Relaxed crystal structures

Rb2TiSi3O9 (P63/m), relaxed in r2SCAN:
{"group": "P6_3/m", "cell": {"a": 6.905, "c": 9.99}, "sites": [["Rb", "4f", "1/3", "2/3", 0.0586], ["Ti", "2b", 0, 0, 0], ["Si", "6h", 0.3783, 0.1371, 0.25], ["O", "6h", 0.4962, 0.4117, 0.25], ["O", "12i", 0.0344, 0.788, 0.613]]}
